Relaxed structures: FrICl2

In FrICl2, one I atom in 8 was replaced by Se or Br. All runs used one cell of 32 atoms, in which the atoms and the lattice relaxed.

FrICl2 (R-3m), relaxed in r2SCAN (our DFT code):
{"group": "R-3m", "cell": {"a": 6.451, "c": 12.517}, "sites": [["Cl", "6c", 0, 0, 0.2954], ["Fr", "3a", 0, 0, 0], ["I", "3b", 0, 0, 0.5]]}

FrICl2 (R-3m), relaxed in PBEsol (our DFT code):
{"group": "R-3m", "cell": {"a": 6.307, "c": 12.353}, "sites": [["Cl", "6c", 0, 0, 0.2941], ["Fr", "3a", 0, 0, 0], ["I", "3b", 0, 0, 0.5]]}

FrICl2 (R-3m), relaxed in r2SCAN+D4 (our DFT code):
{"group": "R-3m", "cell": {"a": 6.382, "c": 12.439}, "sites": [["Cl", "6c", 0, 0, 0.2944], ["Fr", "3a", 0, 0, 0], ["I", "3b", 0, 0, 0.5]]}

FrICl2 (R-3m), relaxed in HISS (our DFT code):
{"group": "R-3m", "cell": {"a": 6.467, "c": 12.437}, "sites": [["Cl", "6c", 0, 0, 0.2969], ["Fr", "3a", 0, 0, 0], ["I", "3b", 0, 0, 0.5]]}

FrICl2 (R-3m), relaxed in HSE06 (VASP):
{"group": "R-3m", "cell": {"a": 6.548, "c": 12.521}, "sites": [["Cl", "6c", 0, 0, 0.2976], ["Fr", "3a", 0, 0, 0], ["I", "3b", 0, 0, 0.5]]}

Se substituting for I in FrICl2 (R-3m), 1 in 8, spin-polarized, relaxed in r2SCAN (our DFT code):
{"group": "R-3m", "cell": {"a": 12.883, "c": 24.86}, "sites": [["Cl", "6c", 0, 0, 0.0972], ["Cl", "6c", 0, 0, 0.397], ["Cl", "18h", 0.0001, 0.5, 0.897], ["Cl", "18h", 0.0006, 0.5003, 0.3971], ["Fr", "6c", 0, 0, 0.2485], ["Fr", "18h", 0.0007, 0.5004, 0.7494], ["I", "3b", 0, 0, 0.5], ["I", "9d", 0, 0.5, 0.5], ["I", "9e", 0, 0.5, 0], ["Se", "3a", 0, 0, 0]]}

Se substituting for I in FrICl2 (R-3m), 1 in 8, spin-polarized, relaxed in PBEsol (our DFT code):
{"group": "R-3m", "cell": {"a": 12.598, "c": 24.511}, "sites": [["Cl", "6c", 0, 0, 0.0979], ["Cl", "6c", 0, 0, 0.3965], ["Cl", "18h", 0.0001, 0.5, 0.8963], ["Cl", "18h", 0.001, 0.5005, 0.3963], ["Fr", "6c", 0, 0, 0.2486], ["Fr", "18h", 0.0008, 0.5004, 0.7494], ["I", "3b", 0, 0, 0.5], ["I", "9d", 0, 0.5, 0.5], ["I", "9e", 0, 0.5, 0], ["Se", "3a", 0, 0, 0]]}

Se substituting for I in FrICl2 (R-3m), 1 in 8, spin-polarized, relaxed in r2SCAN+D4 (our DFT code):
{"group": "R-3m", "cell": {"a": 12.752, "c": 24.693}, "sites": [["Cl", "6c", 0, 0, 0.0977], ["Cl", "6c", 0, 0, 0.3964], ["Cl", "18h", 0.0001, 0.5, 0.8965], ["Cl", "18h", 0.0005, 0.5003, 0.3965], ["Fr", "6c", 0, 0, 0.2485], ["Fr", "18h", 0.0008, 0.5004, 0.7493], ["I", "3b", 0, 0, 0.5], ["I", "9d", 0, 0.5, 0.5], ["I", "9e", 0, 0.5, 0], ["Se", "3a", 0, 0, 0]]}

Se substituting for I in FrICl2 (R-3m), 1 in 8, spin-polarized, relaxed in HSE06 (VASP):
{"group": "R-3m", "cell": {"a": 13.082, "c": 24.912}, "sites": [["Cl", "6c", 0, 0, 0.0961], ["Cl", "6c", 0, 0, 0.3984], ["Cl", "18h", 0.0003, 0.5001, 0.8983], ["Cl", "18h", 0.0005, 0.5003, 0.3984], ["Fr", "6c", 0, 0, 0.2486], ["Fr", "18h", 0.0006, 0.5003, 0.7494], ["I", "3b", 0, 0, 0.5], ["I", "9d", 0, 0.5, 0.5], ["I", "9e", 0, 0.5, 0], ["Se", "3a", 0, 0, 0]]}

Br substituting for I in FrICl2 (R-3m), 1 in 8, relaxed in r2SCAN (our DFT code):
{"group": "R-3m", "cell": {"a": 12.881, "c": 24.915}, "sites": [["Br", "3a", 0, 0, 0], ["Cl", "6c", 0, 0, 0.0971], ["Cl", "6c", 0, 0, 0.3972], ["Cl", "18h", 0.0001, 0.5, 0.8972], ["Cl", "18h", 0.0002, 0.5001, 0.3972], ["Fr", "6c", 0, 0, 0.249], ["Fr", "18h", 0.001, 0.5005, 0.7494], ["I", "3b", 0, 0, 0.5], ["I", "9d", 0, 0.5, 0.5], ["I", "9e", 0, 0.5, 0]]}

Br substituting for I in FrICl2 (R-3m), 1 in 8, relaxed in PBEsol (our DFT code):
{"group": "R-3m", "cell": {"a": 12.602, "c": 24.586}, "sites": [["Br", "3a", 0, 0, 0], ["Cl", "6c", 0, 0, 0.0976], ["Cl", "6c", 0, 0, 0.3968], ["Cl", "18h", 0, 0.5, 0.8966], ["Cl", "18h", 0.0009, 0.5004, 0.3965], ["Fr", "6c", 0, 0, 0.2489], ["Fr", "18h", 0.0006, 0.5003, 0.7496], ["I", "3b", 0, 0, 0.5], ["I", "9d", 0, 0.5, 0.5], ["I", "9e", 0, 0.5, 0]]}

Br substituting for I in FrICl2 (R-3m), 1 in 8, relaxed in r2SCAN+D4 (our DFT code):
{"group": "R-3m", "cell": {"a": 12.748, "c": 24.753}, "sites": [["Br", "3a", 0, 0, 0], ["Cl", "6c", 0, 0, 0.0976], ["Cl", "6c", 0, 0, 0.3967], ["Cl", "18h", 0.0001, 0.5, 0.8967], ["Cl", "18h", 0.0003, 0.5001, 0.3967], ["Fr", "6c", 0, 0, 0.249], ["Fr", "18h", 0.001, 0.5005, 0.7494], ["I", "3b", 0, 0, 0.5], ["I", "9d", 0, 0.5, 0.5], ["I", "9e", 0, 0.5, 0]]}

Br substituting for I in FrICl2 (R-3m), 1 in 8, relaxed in HISS (our DFT code):
{"group": "R-3m", "cell": {"a": 12.915, "c": 24.771}, "sites": [["Br", "3a", 0, 0, 0], ["Cl", "6c", 0, 0, 0.0959], ["Cl", "6c", 0, 0, 0.3981], ["Cl", "18h", 0.0003, 0.5002, 0.898], ["Cl", "18h", 0.0005, 0.5003, 0.3981], ["Fr", "6c", 0, 0, 0.249], ["Fr", "18h", 0.001, 0.5005, 0.7494], ["I", "3b", 0, 0, 0.5], ["I", "9d", 0, 0.5, 0.5], ["I", "9e", 0, 0.5, 0]]}

Br substituting for I in FrICl2 (R-3m), 1 in 8, relaxed in HSE06 (VASP):
{"group": "R-3m", "cell": {"a": 13.074, "c": 24.951}, "sites": [["Br", "3a", 0, 0, 0], ["Cl", "6c", 0, 0, 0.0957], ["Cl", "6c", 0, 0, 0.3985], ["Cl", "18h", 0.0003, 0.5002, 0.3985], ["Cl", "18h", 0.0004, 0.5002, 0.8984], ["Fr", "6c", 0, 0, 0.2491], ["Fr", "18h", 0.0011, 0.5006, 0.7494], ["I", "3b", 0, 0, 0.5], ["I", "9d", 0, 0.5, 0.5], ["I", "9e", 0, 0.5, 0]]}
